Relaxed structures: I41/amd Mo2N(100) on Fm-3m Au(111)

2 cells of Mo2N(100) on 9 of Au(111), with [011] along [10-1]; the film is strained by +2.5% and −4.5% in the plane and +1.4% along its normal. The learned potential PET-MAD placed the film on the substrate, for up to three pairs of terminations. DFT then relaxed up to 6 Å on each side of the interface, with the rest of the substrate held and the rest of the film rigid, and the same atoms of each slab alone.

The interface (45 Au, 48 Mo and 24 N atoms), relaxed in r2SCAN+rVV10:
117
Lattice="8.722 0 0 -4.361 7.5535 0 0 0 38.4" pbc="T T F"
Au 0.001 1.676 7.686
Au 2.909 1.676 7.686
Au 5.816 1.676 7.686
Au -1.452 4.194 7.686
Au 1.455 4.194 7.686
Au 4.362 4.194 7.686
Au -2.906 6.712 7.686
Au 0.001 6.712 7.686
Au 2.909 6.712 7.686
Au 1.454 2.514 10.114
Au 4.361 2.514 10.114
Au 7.269 2.514 10.114
Au 0 5.032 10.114
Au 2.907 5.032 10.114
Au 5.815 5.032 10.114
Au -1.454 7.55 10.114
Au 1.454 7.55 10.114
Au 4.361 7.55 10.114
Au 1.454 0.839 12.485
Au 4.361 0.839 12.485
Au 7.268 0.839 12.485
Au 0 3.357 12.485
Au 2.907 3.357 12.485
Au 5.815 3.357 12.485
Au -1.454 5.875 12.485
Au 1.454 5.875 12.485
Au 4.361 5.875 12.485
Au -0.013 1.675 14.846
Au 2.98 1.684 14.815
Au 1.474 4.16 14.761
Au -2.848 6.678 14.77
Au 0.067 6.698 14.807
Au 2.938 6.721 14.773
Au -1.473 4.124 14.865
Au 4.417 4.149 14.85
Au 5.832 1.661 15.027
Au 3.031 0.013 17.082
Au 1.527 2.464 17.133
Au 0.021 4.923 17.093
Au 2.923 5.005 17.067
Au -4.236 7.471 17.094
Au -2.848 5.094 17.269
Au 1.553 7.393 17.316
Au 7.315 2.325 17.579
Au 4.44 2.633 17.554
Mo 8.057 0.057 19.713
Mo 5.676 1.193 19.75
Mo 0.138 2.984 19.747
Mo 6.026 3.834 19.738
Mo 3.665 5.004 19.708
Mo 0.81 5.873 19.714
Mo -2.196 6.717 19.702
N 3.935 0.154 19.769
N 1.097 1.06 19.768
Mo 2.862 2.073 19.752
N 1.904 3.997 19.771
N -0.961 4.886 19.773
Mo 3.799 0.102 21.806
N 8.29 0.16 21.846
N 5.582 1.107 21.847
Mo 1.33 1.174 21.824
Mo 7.37 2.137 21.844
Mo 4.339 2.914 21.847
Mo 1.657 3.873 21.826
N 6.129 3.936 21.844
Mo -0.815 4.946 21.81
N 3.419 4.885 21.849
Mo 5.193 5.917 21.848
Mo 2.155 6.68 21.848
N 3.951 0.127 24.031
Mo 8.185 0.095 24
N 1.205 1.138 24.03
Mo 5.69 1.173 24.002
Mo 2.987 2.109 24.01
Mo 0.002 2.939 24.01
N 1.783 3.911 24.03
Mo 6.019 3.874 24.002
N -0.965 4.922 24.033
Mo 3.527 4.953 24
Mo 0.818 5.888 24.025
Mo -2.193 6.713 24.023
Mo 3.823 0.085 26.136
Mo 1.343 1.186 26.137
Mo 7.34 2.125 26.132
Mo 4.367 2.926 26.134
Mo 1.643 3.862 26.136
Mo -0.837 4.963 26.137
Mo 5.16 5.902 26.132
Mo 2.186 6.703 26.134
N 8.3 0.165 26.229
N 5.584 1.109 26.232
N 6.12 3.942 26.229
N 3.403 4.885 26.232
N 3.902 0.145 28.256
N 1.256 1.129 28.252
Mo 3.066 2.175 28.252
Mo -0.085 2.873 28.255
N 1.721 3.922 28.256
N -0.924 4.905 28.252
Mo 0.886 5.952 28.252
Mo -2.266 6.649 28.255
Mo 8.195 0.094 28.425
Mo 5.689 1.174 28.426
Mo 6.015 3.87 28.425
Mo 3.509 4.95 28.426
Mo 3.774 0.07 30.261
Mo 1.383 1.21 30.256
Mo 1.593 3.847 30.261
Mo -0.798 4.987 30.256
Mo 7.253 2.083 30.398
Mo 4.443 2.975 30.399
Mo 5.073 5.859 30.398
Mo 2.262 6.752 30.399
N 8.427 0.233 30.687
N 5.454 1.035 30.688
N 6.246 4.01 30.687
N 3.273 4.811 30.688

The strained slab of I41/amd Mo2N(100) alone (48 Mo and 24 N atoms), relaxed in r2SCAN+rVV10:
72
Lattice="8.722 0 0 -4.361 7.5535 0 0 0 25.6" pbc="T T F"
N 4.019 0.228 7.252
N 1.103 1.082 7.25
N 1.839 4.005 7.252
N -1.077 4.859 7.25
Mo 2.882 2.093 7.494
Mo 0.055 3.001 7.493
Mo 0.702 5.87 7.494
Mo -2.125 6.777 7.493
Mo 8.111 0.077 7.563
Mo 5.73 1.242 7.563
Mo 5.931 3.854 7.563
Mo 3.549 5.018 7.563
Mo 3.795 0.109 9.523
Mo 1.328 1.2 9.523
Mo 1.614 3.886 9.522
Mo -0.852 4.977 9.523
N 8.282 0.168 9.57
N 5.558 1.149 9.571
Mo 7.392 2.169 9.618
Mo 4.27 2.921 9.619
N 6.102 3.945 9.57
N 3.377 4.926 9.571
Mo 5.211 5.946 9.618
Mo 2.09 6.697 9.619
N 3.923 0.159 11.672
N 1.197 1.155 11.672
Mo -0.035 2.943 11.749
N 1.743 3.935 11.672
N -0.984 4.932 11.672
Mo -2.215 6.72 11.749
Mo 8.171 0.122 11.753
Mo 5.67 1.193 11.754
Mo 2.973 2.149 11.75
Mo 5.991 3.899 11.753
Mo 3.489 4.97 11.754
Mo 0.793 5.925 11.75
Mo 3.8 0.106 13.85
Mo 7.317 2.146 13.846
Mo 4.344 2.947 13.848
Mo 1.62 3.883 13.85
Mo 5.137 5.923 13.846
Mo 2.163 6.724 13.848
N 8.277 0.186 13.943
N 5.561 1.129 13.946
Mo 1.32 1.207 13.851
N 6.097 3.963 13.943
N 3.38 4.906 13.946
Mo -0.86 4.984 13.851
N 3.879 0.166 15.97
N 1.233 1.149 15.966
Mo 3.043 2.196 15.966
Mo -0.108 2.893 15.969
N 1.698 3.943 15.97
N -0.947 4.926 15.966
Mo 0.863 5.973 15.966
Mo -2.289 6.67 15.969
Mo 8.172 0.115 16.139
Mo 5.666 1.195 16.14
Mo 5.992 3.891 16.139
Mo 3.486 4.971 16.14
Mo 3.751 0.091 17.975
Mo 1.36 1.231 17.97
Mo 1.57 3.868 17.975
Mo -0.821 5.008 17.97
Mo 7.23 2.103 18.112
Mo 4.42 2.996 18.113
Mo 5.05 5.88 18.112
Mo 2.239 6.772 18.113
N 8.404 0.254 18.401
N 5.431 1.056 18.402
N 6.223 4.031 18.401
N 3.25 4.832 18.402
